Relaxed crystal structures

Ni3HfO5 (Pmn21), relaxed in r2SCAN+U:
{"group": "Pmn2_1", "cell": {"a": 6.601, "b": 4.884, "c": 6.774}, "sites": [["Ni", "2a", 0, 0.0065, 0], ["Ni", "4b", 0.2331, 0.4593, 0.2573], ["Hf", "2a", 0, 0.8833, 0.4789], ["O", "2a", 0, 0.2752, 0.4217], ["O", "2a", 0, 0.7236, 0.1997], ["O", "2a", 0, 0.7627, 0.7715], ["O", "4b", 0.2156, 0.2783, 0.9853]]}

Ni3HfO5 (Cm), relaxed in r2SCAN+U:
{"group": "Im", "cell": {"a": 6.847, "b": 4.192, "c": 6.637, "beta": 91.15}, "sites": [["Hf", "2a", 0.4, 0, 0.21], ["Ni", "2a", 0.6012, 0, 0.7831], ["Ni", "2a", 0.2195, 0, 0.5993], ["Ni", "2a", 0.807, 0, 0.3804], ["O", "2a", 0.3268, 0, 0.8861], ["O", "2a", 0.8942, 0, 0.6757], ["O", "2a", 0.5084, 0, 0.4886], ["O", "2a", 0.1138, 0, 0.3112], ["O", "2a", 0.6842, 0, 0.099]]}

Ni3HfO5 (P3), relaxed in r2SCAN+U:
{"group": "P3", "cell": {"a": 5.179, "c": 12.114}, "sites": [["Ni", "1c", "2/3", "1/3", 0.083], ["Hf", "1b", "1/3", "2/3", 0.1052], ["Hf", "1c", "2/3", "1/3", 0.3133], ["Ni", "1a", 0, 0, 0.2661], ["Hf", "1a", 0, 0, 0.5018], ["Ni", "1b", "1/3", "2/3", 0.4829], ["Ni", "3d", 0.3452, 0.0039, 0.6962], ["Ni", "3d", 0.6762, 0.0001, 0.8944], ["O", "3d", 0.3521, -0.008, -0.0102], ["O", "3d", 0.6587, 0.0204, 0.1936], ["O", "3d", 0.3113, -0.0025, 0.3922], ["O", "3d", 0.6598, 0.976, 0.5971], ["O", "1a", 0, 0, 0.7929], ["O", "1b", "1/3", "2/3", 0.7941], ["O", "1c", "2/3", "1/3", 0.7932]]}

Ni3HfO5 (P21/c), relaxed in r2SCAN+U:
{"group": "P2_1/c", "cell": {"a": 24.47, "b": 5.88, "c": 5.205, "beta": 91.42}, "sites": [["O", "4e", -0.0074, 0.8486, 0.3163], ["Hf", "4e", 0.0533, 0.4191, 0.8596], ["O", "4e", 0.0974, 0.3616, 0.5335], ["O", "4e", 0.108, 0.862, 0.5349], ["Hf", "4e", 0.1517, 0.9232, 0.8706], ["O", "4e", 0.2018, 0.8548, 0.1982], ["O", "4e", 0.2096, 0.3773, 0.2327], ["Ni", "4e", 0.2543, 0.8798, 0.55], ["Ni", "4e", 0.2541, 0.3719, 0.5671], ["O", "4e", 0.3033, 0.874, 0.8961], ["O", "4e", 0.304, 0.3755, 0.8974], ["Ni", "4e", 0.3527, 0.8743, 0.2342], ["Ni", "4e", 0.3527, 0.3758, 0.2359], ["O", "4e", 0.4019, 0.8751, 0.5732], ["O", "4e", 0.4018, 0.375, 0.5735], ["Ni", "4e", 0.4509, 0.875, 0.9117], ["Ni", "4e", 0.4509, 0.375, 0.9117], ["O", "4e", 0.5, 0.875, 0.25]]}

Ni3HfO5 (P21/c), relaxed in r2SCAN+U:
{"group": "P2_1/c", "cell": {"a": 24.676, "b": 5.809, "c": 5.198, "beta": 95.56}, "sites": [["O", "4e", 0.0001, 0.2976, 0.3765], ["Hf", "4e", 0.0518, 0.0759, 0.2001], ["O", "4e", 0.1057, 0.8576, 0.4078], ["O", "4e", 0.1006, 0.155, 0.9153], ["Hf", "4e", 0.1508, 0.5719, 0.2535], ["O", "4e", 0.2005, 0.854, 0.0983], ["O", "4e", 0.2094, 0.3764, 0.1358], ["Ni", "4e", 0.2536, 0.8796, 0.4677], ["Ni", "4e", 0.2538, 0.373, 0.4852], ["O", "4e", 0.3028, 0.8737, 0.8304], ["O", "4e", 0.3036, 0.3756, 0.8323], ["Ni", "4e", 0.3524, 0.8743, 0.1851], ["Ni", "4e", 0.3524, 0.3759, 0.1867], ["O", "4e", 0.4017, 0.875, 0.5405], ["O", "4e", 0.4015, 0.375, 0.5407], ["Ni", "4e", 0.4508, 0.875, 0.8953], ["Ni", "4e", 0.4508, 0.375, 0.8953], ["O", "4e", 0.5, 0.875, 0.25]]}

Ni3HfO5 (Pmma), relaxed in r2SCAN+U:
{"group": "Pmma", "cell": {"a": 4.102, "b": 4.131, "c": 45.691}, "sites": [["Hf", "2e", 0.25, 0, 0.028], ["Hf", "2f", 0.25, 0.5, 0.0835], ["Hf", "2f", 0.25, 0.5, -0.1394], ["Hf", "2e", 0.25, 0, -0.1937], ["O", "2e", 0.25, 0, -0.0182], ["O", "2f", 0.25, 0.5, 0.0375], ["O", "2e", 0.25, 0, 0.0739], ["O", "2f", 0.25, 0.5, -0.0933], ["O", "2f", 0.25, 0.5, 0.1296], ["O", "2e", 0.25, 0, -0.1483], ["O", "2f", 0.25, 0.5, -0.1859], ["O", "2e", 0.25, 0, 0.2003], ["Ni", "2e", 0.25, 0, 0.2446], ["Ni", "2f", 0.25, 0.5, -0.2464], ["O", "2e", 0.25, 0, -0.2427], ["O", "2f", 0.25, 0.5, 0.248], ["Ni", "2f", 0.25, 0.5, 0.2921], ["Ni", "2e", 0.25, 0, -0.2919], ["O", "2e", 0.25, 0, 0.2921], ["O", "2f", 0.25, 0.5, -0.2917], ["Ni", "2e", 0.25, 0, 0.3381], ["Ni", "2f", 0.25, 0.5, -0.3382], ["O", "2e", 0.25, 0, -0.3379], ["O", "2f", 0.25, 0.5, 0.3385], ["Ni", "2f", 0.25, 0.5, 0.3845], ["Ni", "2e", 0.25, 0, -0.3844], ["O", "2e", 0.25, 0, 0.3844], ["O", "2f", 0.25, 0.5, -0.3844], ["Ni", "2e", 0.25, 0, 0.4307], ["Ni", "2f", 0.25, 0.5, -0.4307], ["O", "2e", 0.25, 0, -0.4306], ["O", "2f", 0.25, 0.5, 0.4307], ["Ni", "2f", 0.25, 0.5, 0.4769], ["Ni", "2e", 0.25, 0, -0.4769], ["O", "2e", 0.25, 0, 0.4769], ["O", "2f", 0.25, 0.5, -0.4769]]}

Ni3HfO5 (Pc), relaxed in r2SCAN+U:
{"group": "Pc", "cell": {"a": 24.601, "b": 5.88, "c": 5.197, "beta": 95.58}, "sites": [["Hf", "2a", 0.0533, 0.6696, 0.88], ["Hf", "2a", 0.1523, 0.1718, 0.9271], ["Hf", "2a", 0.2505, 0.6761, 0.9764], ["Hf", "2a", 0.947, 0.1713, 0.6254], ["O", "2a", 0.9917, 0.1026, 0.3138], ["O", "2a", 0.0079, 0.599, 0.1904], ["O", "2a", 0.0976, 0.6122, 0.5686], ["O", "2a", 0.1074, 0.11, 0.5779], ["O", "2a", 0.1973, 0.1079, 0.2788], ["O", "2a", 0.2068, 0.6106, 0.2891], ["O", "2a", 0.3007, 0.6046, 0.6803], ["O", "2a", 0.3086, 0.1273, 0.6506], ["Ni", "2a", 0.3531, 0.122, 0.3416], ["Ni", "2a", 0.3531, 0.6297, 0.359], ["O", "2a", 0.4029, 0.1255, 0.04], ["O", "2a", 0.4022, 0.624, 0.041], ["Ni", "2a", 0.4516, 0.1259, 0.7297], ["Ni", "2a", 0.4516, 0.6243, 0.7314], ["O", "2a", 0.5007, 0.125, 0.4203], ["O", "2a", 0.5008, 0.625, 0.4207], ["Ni", "2a", 0.5498, 0.125, 0.1105], ["Ni", "2a", 0.5498, 0.625, 0.1105], ["O", "2a", 0.5989, 0.125, 0.8005], ["O", "2a", 0.5989, 0.625, 0.8005], ["Ni", "2a", 0.6479, 0.125, 0.4905], ["Ni", "2a", 0.648, 0.625, 0.4904], ["O", "2a", 0.697, 0.1251, 0.1804], ["O", "2a", 0.6971, 0.6249, 0.1805], ["Ni", "2a", 0.7461, 0.1243, 0.8696], ["Ni", "2a", 0.7461, 0.6258, 0.8712], ["O", "2a", 0.7956, 0.1239, 0.5604], ["O", "2a", 0.7948, 0.6256, 0.5605], ["Ni", "2a", 0.8445, 0.1293, 0.2426], ["Ni", "2a", 0.8447, 0.6209, 0.2586], ["O", "2a", 0.889, 0.6287, 0.9488], ["O", "2a", 0.8973, 0.1067, 0.925]]}

Ni3HfO5 (Cmcm), relaxed in r2SCAN+U:
{"group": "Cmcm", "cell": {"a": 2.964, "b": 9.715, "c": 12.242}, "sites": [["Ni", "4a", 0, 0, 0], ["Ni", "8f", 0, 0.2678, 0.1028], ["Hf", "4c", 0, 0.5194, 0.25], ["O", "4c", 0, 0.1689, 0.25], ["O", "8f", 0, 0.3633, 0.5542], ["O", "8f", 0, 0.0819, 0.649]]}

Ni3HfO5 (P21/m), relaxed in r2SCAN+U:
{"group": "P2_1/m", "cell": {"a": 48.335, "b": 3.094, "c": 5.037, "beta": 89.42}, "sites": [["Hf", "2e", 0.0293, 0.25, 0.9634], ["Hf", "2e", 0.0785, 0.75, 0.4622], ["Hf", "2e", 0.1281, 0.25, 0.9582], ["Hf", "2e", 0.1773, 0.75, 0.4608], ["O", "2e", -0.0074, 0.25, 0.199], ["O", "2e", 0.0486, 0.75, 0.1678], ["O", "2e", 0.0581, 0.25, 0.6544], ["O", "2e", 0.099, 0.25, 0.2711], ["O", "2e", 0.1074, 0.75, 0.7724], ["O", "2e", 0.1493, 0.75, 0.135], ["O", "2e", 0.1561, 0.25, 0.6326], ["O", "2e", 0.2013, 0.25, 0.2733], ["O", "2e", 0.2067, 0.75, 0.7408], ["Ni", "2e", 0.2295, 0.25, 0.5896], ["Ni", "2e", 0.2273, 0.75, 0.0796], ["O", "2e", 0.2531, 0.25, 0.9242], ["O", "2e", 0.2532, 0.75, 0.4116], ["Ni", "2e", 0.2779, 0.25, 0.2507], ["Ni", "2e", 0.2778, 0.75, 0.7521], ["O", "2e", 0.3024, 0.25, 0.5855], ["O", "2e", 0.3027, 0.75, 0.0835], ["Ni", "2e", 0.3273, 0.25, 0.9177], ["Ni", "2e", 0.3272, 0.75, 0.4177], ["O", "2e", 0.3519, 0.25, 0.2512], ["O", "2e", 0.3519, 0.75, 0.7506], ["Ni", "2e", 0.3766, 0.25, 0.5841], ["Ni", "2e", 0.3766, 0.75, 0.0841], ["O", "2e", 0.4013, 0.25, 0.9173], ["O", "2e", 0.4013, 0.75, 0.4172], ["Ni", "2e", 0.426, 0.25, 0.2505], ["Ni", "2e", 0.4259, 0.75, 0.7505], ["O", "2e", 0.4506, 0.25, 0.5837], ["O", "2e", 0.4506, 0.75, 0.0836], ["Ni", "2e", 0.4753, 0.25, 0.9168], ["Ni", "2e", 0.4753, 0.75, 0.4168], ["O", "2e", 0.5, 0.25, 0.25]]}

Ni3HfO5 (P21/c), relaxed in r2SCAN+U:
{"group": "P2_1/c", "cell": {"a": 24.756, "b": 5.873, "c": 5.256, "beta": 90.75}, "sites": [["O", "4e", -0.008, 0.8525, 0.3178], ["Hf", "4e", 0.0525, 0.4102, 0.855], ["O", "4e", 0.0968, 0.3527, 0.5248], ["O", "4e", 0.1131, 0.8535, 0.3925], ["Hf", "4e", 0.1571, 0.9166, 0.0671], ["O", "4e", 0.2061, 0.8571, 0.7463], ["O", "4e", 0.2144, 0.3793, 0.7151], ["Ni", "4e", 0.2583, 0.8796, 0.4045], ["Ni", "4e", 0.2578, 0.3707, 0.3891], ["O", "4e", 0.3064, 0.8736, 0.0678], ["O", "4e", 0.3071, 0.3756, 0.0675], ["Ni", "4e", 0.355, 0.8744, 0.7391], ["Ni", "4e", 0.355, 0.3758, 0.7374], ["O", "4e", 0.4034, 0.8751, 0.4088], ["O", "4e", 0.4033, 0.3749, 0.4088], ["Ni", "4e", 0.4517, 0.875, 0.0794], ["Ni", "4e", 0.4516, 0.375, 0.0794], ["O", "4e", 0.5, 0.875, 0.75]]}

Ni3HfO5 (P-1), relaxed in r2SCAN+U:
{"group": "P-1", "cell": {"a": 24.283, "b": 5.921, "c": 5.161, "alpha": 89.66, "beta": 89.9, "gamma": 90.83}, "sites": [["Hf", "2i", -0.0005, 0.1725, 0.241], ["Hf", "2i", 0.0934, 0.6696, 0.2575], ["Hf", "2i", 0.1057, 0.3255, 0.7409], ["Hf", "2i", 0.1983, 0.1291, 0.2434], ["Ni", "2i", 0.1985, 0.8386, 0.7477], ["Ni", "2i", 0.207, 0.6066, 0.2424], ["Ni", "2i", 0.301, 0.1151, 0.5918], ["Ni", "2i", 0.3006, 0.6116, 0.5888], ["Ni", "2i", 0.3024, 0.3662, 0.0729], ["Ni", "2i", 0.3034, 0.863, 0.0845], ["Ni", "2i", 0.4011, 0.1193, 0.9173], ["Ni", "2i", 0.4011, 0.6198, 0.9168], ["Ni", "2i", 0.4009, 0.3694, 0.4165], ["Ni", "2i", 0.4009, 0.8696, 0.4174], ["Ni", "2i", 0.5, 0.125, 0.2502], ["Ni", "2i", 0.4999, 0.625, 0.2502], ["O", "2i", 0.0469, 0.1082, 0.9189], ["O", "2i", 0.0435, 0.8906, 0.4177], ["O", "2i", 0.0553, 0.6051, 0.9115], ["O", "2i", 0.0546, 0.3834, 0.4182], ["O", "2i", 0.1482, 0.597, 0.555], ["O", "2i", 0.1491, 0.3744, 0.0827], ["O", "2i", 0.1537, 0.0978, 0.5804], ["O", "2i", 0.1566, 0.8513, 0.092], ["O", "2i", 0.2521, 0.0981, 0.9285], ["O", "2i", 0.255, 0.6245, 0.9225], ["O", "2i", 0.2543, 0.3594, 0.3974], ["O", "2i", 0.25, 0.8667, 0.4225], ["O", "2i", 0.3514, 0.1173, 0.2534], ["O", "2i", 0.3518, 0.6163, 0.2528], ["O", "2i", 0.3513, 0.3661, 0.748], ["O", "2i", 0.3516, 0.8672, 0.7477], ["O", "2i", 0.4506, 0.1225, 0.5841], ["O", "2i", 0.4506, 0.6221, 0.5842], ["O", "2i", 0.4504, 0.3722, 0.0827], ["O", "2i", 0.4505, 0.8723, 0.083]]}
